Relaxed structures from a DFT study of these cases:
- interstitial S in Ir (Fm-3m)
- S on Ir's site in Ir (Fm-3m)

They can include metastable forms and reference structures, such as a clean host or a free molecule. Learned potentials proposed many of the starting structures, and made any amorphous part.

A periodic cell (216 Ir and 1 S atoms), relaxed in r2SCAN:
217
Lattice="0 11.5368 11.5368 11.5368 0 11.5368 11.5368 11.5368 0" pbc="T T T"
Ir 7.691 7.691 0
S 1.923 1.923 1.923
Ir 5.801 3.881 1.923
Ir 3.881 5.801 1.923
Ir 11.502 9.581 1.923
Ir 9.581 11.502 1.923
Ir 5.778 5.778 3.849
Ir 9.615 5.768 3.846
Ir 7.691 7.691 3.845
Ir 5.768 9.615 3.846
Ir 9.604 9.604 3.849
Ir 5.801 1.923 3.881
Ir 3.868 3.868 3.868
Ir 1.923 5.801 3.881
Ir 13.46 9.581 3.881
Ir 11.515 11.515 3.868
Ir 9.581 13.46 3.881
Ir 13.46 13.46 4.09
Ir 3.881 1.923 5.801
Ir 5.778 3.849 5.778
Ir 9.615 3.846 5.768
Ir 1.923 3.881 5.801
Ir 3.849 5.778 5.778
Ir 7.692 5.77 5.77
Ir 11.537 5.768 5.768
Ir 5.77 7.692 5.77
Ir 9.613 7.69 5.77
Ir 3.846 9.615 5.768
Ir 7.69 9.613 5.77
Ir 11.533 9.604 5.778
Ir 5.768 11.537 5.768
Ir 9.604 11.533 5.778
Ir 13.46 11.502 5.801
Ir 11.502 13.46 5.801
Ir 7.691 0 7.691
Ir 7.691 3.845 7.691
Ir 5.77 5.77 7.692
Ir 9.613 5.77 7.69
Ir 0 7.691 7.691
Ir 3.845 7.691 7.691
Ir 7.691 7.691 7.691
Ir 11.537 7.691 7.691
Ir 15.382 7.691 7.691
Ir 5.77 9.613 7.69
Ir 9.613 9.613 7.692
Ir 13.46 9.613 7.697
Ir 17.306 9.613 7.692
Ir 7.691 11.537 7.691
Ir 11.533 11.533 7.702
Ir 15.387 11.533 7.702
Ir 9.613 13.46 7.697
Ir 13.46 13.46 7.704
Ir 17.306 13.46 7.697
Ir 7.691 15.382 7.691
Ir 11.533 15.387 7.702
Ir 15.387 15.387 7.702
Ir 9.613 17.306 7.692
Ir 13.46 17.306 7.697
Ir 11.502 1.923 9.581
Ir 5.768 3.846 9.615
Ir 9.604 3.849 9.604
Ir 13.46 3.881 9.581
Ir 3.846 5.768 9.615
Ir 7.69 5.77 9.613
Ir 11.533 5.778 9.604
Ir 5.77 7.69 9.613
Ir 9.613 7.692 9.613
Ir 13.46 7.697 9.613
Ir 17.306 7.692 9.613
Ir 3.849 9.604 9.604
Ir 7.692 9.613 9.613
Ir 11.537 9.615 9.615
Ir 15.382 9.615 9.615
Ir 19.227 9.613 9.613
Ir 1.923 11.502 9.581
Ir 5.778 11.533 9.604
Ir 9.615 11.537 9.615
Ir 13.46 11.538 9.618
Ir 17.304 11.537 9.615
Ir 3.881 13.46 9.581
Ir 7.697 13.46 9.613
Ir 11.538 13.46 9.618
Ir 15.382 13.46 9.618
Ir 19.222 13.46 9.613
Ir 9.615 15.382 9.615
Ir 13.46 15.382 9.618
Ir 7.692 17.306 9.613
Ir 11.537 17.304 9.615
Ir 9.613 19.227 9.613
Ir 13.46 19.222 9.613
Ir 9.581 1.923 11.502
Ir 11.515 3.868 11.515
Ir 5.768 5.768 11.537
Ir 9.604 5.778 11.533
Ir 13.46 5.801 11.502
Ir 7.691 7.691 11.537
Ir 11.533 7.702 11.533
Ir 15.387 7.702 11.533
Ir 1.923 9.581 11.502
Ir 5.778 9.604 11.533
Ir 9.615 9.615 11.537
Ir 13.46 9.618 11.538
Ir 17.304 9.615 11.537
Ir 3.868 11.515 11.515
Ir 7.702 11.533 11.533
Ir 11.538 11.538 11.538
Ir 15.381 11.538 11.538
Ir 19.217 11.533 11.533
Ir 5.801 13.46 11.502
Ir 9.618 13.46 11.538
Ir 13.46 13.46 11.538
Ir 17.302 13.46 11.538
Ir 7.702 15.387 11.533
Ir 11.538 15.381 11.538
Ir 15.381 15.381 11.538
Ir 19.217 15.387 11.533
Ir 9.615 17.304 11.537
Ir 13.46 17.302 11.538
Ir 11.533 19.217 11.533
Ir 15.387 19.217 11.533
Ir 9.581 3.881 13.46
Ir 13.46 4.09 13.46
Ir 11.502 5.801 13.46
Ir 9.613 7.697 13.46
Ir 13.46 7.704 13.46
Ir 17.306 7.697 13.46
Ir 3.881 9.581 13.46
Ir 7.697 9.613 13.46
Ir 11.538 9.618 13.46
Ir 15.382 9.618 13.46
Ir 19.222 9.613 13.46
Ir 5.801 11.502 13.46
Ir 9.618 11.538 13.46
Ir 13.46 11.538 13.46
Ir 17.302 11.538 13.46
Ir 4.09 13.46 13.46
Ir 7.704 13.46 13.46
Ir 11.538 13.46 13.46
Ir 15.381 13.46 13.46
Ir 19.215 13.46 13.46
Ir 22.829 13.46 13.46
Ir 9.618 15.382 13.46
Ir 13.46 15.381 13.46
Ir 17.302 15.382 13.46
Ir 7.697 17.306 13.46
Ir 11.538 17.302 13.46
Ir 15.382 17.302 13.46
Ir 19.222 17.306 13.46
Ir 9.613 19.222 13.46
Ir 13.46 19.215 13.46
Ir 17.306 19.222 13.46
Ir 13.46 22.829 13.46
Ir 7.691 7.691 15.382
Ir 11.533 7.702 15.387
Ir 15.387 7.702 15.387
Ir 9.615 9.615 15.382
Ir 13.46 9.618 15.382
Ir 7.702 11.533 15.387
Ir 11.538 11.538 15.381
Ir 15.381 11.538 15.381
Ir 19.217 11.533 15.387
Ir 9.618 13.46 15.382
Ir 13.46 13.46 15.381
Ir 17.302 13.46 15.382
Ir 7.702 15.387 15.387
Ir 11.538 15.381 15.381
Ir 15.381 15.381 15.381
Ir 19.217 15.387 15.387
Ir 23.052 15.404 15.404
Ir 13.46 17.302 15.382
Ir 17.304 17.304 15.382
Ir 21.141 17.315 15.386
Ir 11.533 19.217 15.387
Ir 15.387 19.217 15.387
Ir 17.315 21.141 15.386
Ir 15.404 23.052 15.404
Ir 9.613 7.692 17.306
Ir 13.46 7.697 17.306
Ir 7.692 9.613 17.306
Ir 11.537 9.615 17.304
Ir 9.615 11.537 17.304
Ir 13.46 11.538 17.302
Ir 7.697 13.46 17.306
Ir 11.538 13.46 17.302
Ir 15.382 13.46 17.302
Ir 19.222 13.46 17.306
Ir 13.46 15.382 17.302
Ir 17.304 15.382 17.304
Ir 21.141 15.386 17.315
Ir 15.382 17.304 17.304
Ir 19.227 17.306 17.306
Ir 23.07 17.315 17.315
Ir 13.46 19.222 17.306
Ir 17.306 19.227 17.306
Ir 15.386 21.141 17.315
Ir 17.315 23.07 17.315
Ir 9.613 9.613 19.227
Ir 13.46 9.613 19.222
Ir 11.533 11.533 19.217
Ir 15.387 11.533 19.217
Ir 9.613 13.46 19.222
Ir 13.46 13.46 19.215
Ir 17.306 13.46 19.222
Ir 11.533 15.387 19.217
Ir 15.387 15.387 19.217
Ir 13.46 17.306 19.222
Ir 17.306 17.306 19.227
Ir 19.228 19.228 19.228
Ir 17.315 15.386 21.141
Ir 15.386 17.315 21.141
Ir 23.07 21.141 21.141
Ir 21.141 23.07 21.141
Ir 13.46 13.46 22.829
Ir 15.404 15.404 23.052
Ir 17.315 17.315 23.07
Ir 21.141 21.141 23.07
Ir 23.052 23.052 23.052

A periodic cell (215 Ir and 1 S atoms), relaxed in r2SCAN:
216
Lattice="0 11.5368 11.5368 11.5368 0 11.5368 11.5368 11.5368 0" pbc="T T T"
Ir 3.863 3.863 0
Ir 5.78 5.779 0
Ir 3.845 1.925 1.919
Ir 5.769 3.844 1.923
Ir 1.931 3.859 1.931
Ir 3.846 5.769 1.923
Ir 7.692 5.766 1.925
Ir 5.767 7.69 1.927
Ir 9.614 7.691 1.923
Ir 7.692 9.61 1.925
Ir 9.591 11.503 1.945
Ir 11.537 13.461 1.946
Ir 1.919 1.925 3.845
Ir 5.768 1.924 3.843
Ir 3.847 3.844 3.847
Ir 7.691 3.845 3.846
Ir 1.923 5.769 3.846
Ir 5.768 5.767 3.846
Ir 9.611 5.766 3.845
Ir 3.846 7.692 3.846
Ir 7.692 7.69 3.845
Ir 5.767 9.611 3.847
Ir 9.612 9.61 3.845
Ir 11.537 11.518 3.829
Ir 9.618 13.462 3.845
Ir 3.859 0 3.859
Ir 0 3.863 3.863
Ir 7.678 11.537 3.859
Ir 5.768 0.003 5.768
Ir 3.843 1.924 5.768
Ir 7.694 1.924 5.769
Ir 1.923 3.844 5.769
Ir 5.768 3.846 5.768
Ir 9.614 3.844 5.767
Ir 0 5.779 5.78
Ir 3.846 5.767 5.768
Ir 7.69 5.767 5.769
Ir 11.537 5.779 5.757
Ir 1.927 7.69 5.767
Ir 5.768 7.689 5.768
Ir 9.61 7.69 5.77
Ir 3.847 9.611 5.767
Ir 7.69 9.611 5.77
Ir 11.537 9.614 5.767
Ir 9.614 11.536 5.767
Ir 13.459 11.536 5.767
Ir 7.694 13.461 5.768
Ir 11.537 13.457 5.767
Ir 9.614 15.381 5.769
Ir 7.678 0 7.678
Ir 5.769 1.924 7.694
Ir 9.618 1.925 7.692
Ir 3.846 3.845 7.691
Ir 7.69 3.844 7.69
Ir 11.537 3.863 7.674
Ir 1.925 5.766 7.692
Ir 5.769 5.767 7.69
Ir 9.614 5.769 7.691
Ir 13.46 5.769 7.691
Ir 3.845 7.69 7.692
Ir 7.691 7.692 7.691
Ir 11.537 7.693 7.691
Ir 15.383 7.692 7.691
Ir 1.925 9.61 7.692
Ir 5.77 9.611 7.69
Ir 9.614 9.614 7.691
Ir 13.459 9.614 7.691
Ir 3.859 11.537 7.678
Ir 7.692 11.537 7.692
Ir 11.537 11.537 7.691
Ir 15.381 11.537 7.692
Ir 5.768 13.461 7.694
Ir 9.615 13.459 7.691
Ir 13.459 13.459 7.691
Ir 7.691 15.381 7.691
Ir 11.537 15.381 7.692
Ir 9.611 17.303 7.692
Ir 11.537 19.217 7.682
Ir 7.692 1.925 9.618
Ir 5.767 3.844 9.614
Ir 9.606 3.859 9.606
Ir 3.845 5.766 9.611
Ir 7.691 5.769 9.614
Ir 11.537 5.77 9.614
Ir 15.383 5.769 9.614
Ir 1.923 7.691 9.614
Ir 5.77 7.69 9.61
Ir 9.614 7.694 9.614
Ir 13.46 7.694 9.614
Ir 3.845 9.61 9.612
Ir 7.691 9.614 9.614
Ir 11.537 9.615 9.614
Ir 15.383 9.614 9.614
Ir 1.945 11.503 9.591
Ir 5.767 11.536 9.614
Ir 9.614 11.537 9.614
Ir 13.46 11.537 9.614
Ir 17.306 11.536 9.614
Ir 3.845 13.462 9.618
Ir 7.691 13.459 9.615
Ir 11.537 13.459 9.614
Ir 15.383 13.459 9.615
Ir 5.769 15.381 9.614
Ir 9.614 15.382 9.614
Ir 13.459 15.382 9.614
Ir 7.692 17.303 9.611
Ir 11.537 17.304 9.615
Ir 9.614 19.228 9.614
Ir 11.537 21.136 9.614
S 11.537 0.621 11.537
Ir 7.674 3.863 11.537
Ir 11.537 3.872 11.537
Ir 5.757 5.779 11.537
Ir 9.614 5.77 11.537
Ir 13.46 5.77 11.537
Ir 7.691 7.693 11.537
Ir 11.537 7.694 11.537
Ir 15.383 7.693 11.537
Ir 5.767 9.614 11.537
Ir 9.614 9.615 11.537
Ir 13.46 9.615 11.537
Ir 17.307 9.614 11.537
Ir 3.829 11.518 11.537
Ir 7.691 11.537 11.537
Ir 11.537 11.537 11.537
Ir 15.383 11.537 11.537
Ir 19.245 11.518 11.537
Ir 1.946 13.461 11.537
Ir 5.767 13.457 11.537
Ir 9.614 13.459 11.537
Ir 13.46 13.459 11.537
Ir 17.307 13.457 11.537
Ir 21.128 13.461 11.537
Ir 7.692 15.381 11.537
Ir 11.537 15.381 11.537
Ir 15.382 15.381 11.537
Ir 9.615 17.304 11.537
Ir 13.459 17.304 11.537
Ir 7.682 19.217 11.537
Ir 15.391 19.217 11.537
Ir 11.537 19.251 11.537
Ir 9.614 21.136 11.537
Ir 13.459 21.136 11.537
Ir 7.691 5.769 13.46
Ir 11.537 5.77 13.46
Ir 9.614 7.694 13.46
Ir 13.46 7.694 13.46
Ir 7.691 9.614 13.459
Ir 11.537 9.615 13.46
Ir 15.383 9.614 13.459
Ir 5.767 11.536 13.459
Ir 9.614 11.537 13.46
Ir 13.46 11.537 13.46
Ir 17.306 11.536 13.459
Ir 7.691 13.459 13.459
Ir 11.537 13.459 13.46
Ir 15.383 13.459 13.459
Ir 19.229 13.462 13.456
Ir 9.614 15.382 13.459
Ir 13.459 15.382 13.459
Ir 17.304 15.381 13.46
Ir 21.143 15.396 13.468
Ir 11.537 17.304 13.459
Ir 15.382 17.303 13.462
Ir 13.46 19.228 13.46
Ir 17.307 19.227 13.464
Ir 11.537 21.136 13.459
Ir 15.382 21.147 13.461
Ir 13.482 23.04 13.482
Ir 9.614 5.769 15.383
Ir 7.691 7.692 15.383
Ir 11.537 7.693 15.383
Ir 9.614 9.614 15.383
Ir 13.459 9.614 15.383
Ir 7.692 11.537 15.381
Ir 11.537 11.537 15.383
Ir 15.381 11.537 15.381
Ir 9.615 13.459 15.383
Ir 13.459 13.459 15.383
Ir 17.306 13.461 15.38
Ir 11.537 15.381 15.382
Ir 15.383 15.381 15.383
Ir 19.227 15.381 15.383
Ir 13.462 17.303 15.382
Ir 17.305 17.304 15.383
Ir 11.537 19.217 15.391
Ir 15.382 19.227 15.382
Ir 13.461 21.147 15.382
Ir 17.307 21.148 15.384
Ir 11.537 9.614 17.307
Ir 9.614 11.536 17.306
Ir 13.459 11.536 17.306
Ir 17.305 11.54 17.305
Ir 11.537 13.457 17.307
Ir 15.38 13.461 17.306
Ir 13.46 15.381 17.304
Ir 17.305 15.383 17.305
Ir 15.383 17.304 17.305
Ir 19.227 17.304 17.305
Ir 13.464 19.227 17.307
Ir 17.305 19.226 17.305
Ir 21.147 19.227 17.303
Ir 15.384 21.148 17.307
Ir 19.226 21.148 17.303
Ir 11.537 11.518 19.245
Ir 13.456 13.462 19.229
Ir 15.383 15.381 19.227
Ir 17.305 17.304 19.227
Ir 19.228 19.227 19.228
Ir 17.303 21.148 19.226
Ir 21.149 21.147 19.228
Ir 11.537 13.461 21.128
Ir 13.468 15.396 21.143
Ir 17.303 19.227 21.147
Ir 19.228 21.147 21.149
Ir 21.128 23.04 21.128
